Relaxed structures: Pm-3m TbZn(110) on R-3c AlF3(01-12)

4 cells of TbZn(110) on 3 of AlF3(01-12), with [1-10] along [01-1-1]; the film is strained by +1.4% and −0.4% in the plane and −0.4% along its normal. The learned potential PET-MAD placed the film on the substrate, for up to three pairs of terminations. DFT then relaxed up to 6 Å on each side of the interface, with the rest of the substrate held and the rest of the film rigid, and the same atoms of each slab alone.

The strained slab of Pm-3m TbZn(110) alone (20 Tb and 20 Zn atoms), relaxed in r2SCAN+rVV10:
40
Lattice="0 4.9969 0 -14.3854 0 0 0 0 23.04" pbc="T T F"
Tb -11.61 2.278 6.587
Tb -8.014 2.278 6.587
Tb -4.418 2.278 6.587
Tb -0.822 2.278 6.587
Zn -13.407 4.776 6.64
Zn -9.814 4.776 6.641
Zn -6.215 4.776 6.641
Zn -2.621 4.776 6.641
Zn -13.409 2.279 8.99
Zn -9.812 2.28 8.99
Zn -6.216 2.28 8.99
Zn -2.62 2.28 8.99
Tb -11.612 4.778 9.055
Tb -8.015 4.778 9.053
Tb -4.419 4.778 9.055
Tb -0.822 4.778 9.053
Tb -11.611 2.281 11.524
Tb -8.015 2.281 11.524
Tb -4.418 2.281 11.524
Tb -0.822 2.281 11.524
Zn -13.409 4.779 11.524
Zn -9.813 4.779 11.524
Zn -6.216 4.779 11.524
Zn -2.62 4.779 11.524
Tb -11.609 4.775 14.006
Tb -8.012 4.775 14.006
Tb -4.416 4.775 14.006
Tb -0.82 4.775 14.006
Zn -13.405 2.28 14.067
Zn -9.809 2.28 14.067
Zn -6.213 2.28 14.067
Zn -2.616 2.28 14.067
Zn -13.412 4.773 16.424
Zn -9.815 4.773 16.424
Zn -6.219 4.773 16.424
Zn -2.623 4.773 16.424
Tb -11.614 2.275 16.502
Tb -8.018 2.275 16.502
Tb -4.421 2.275 16.502
Tb -0.825 2.275 16.502
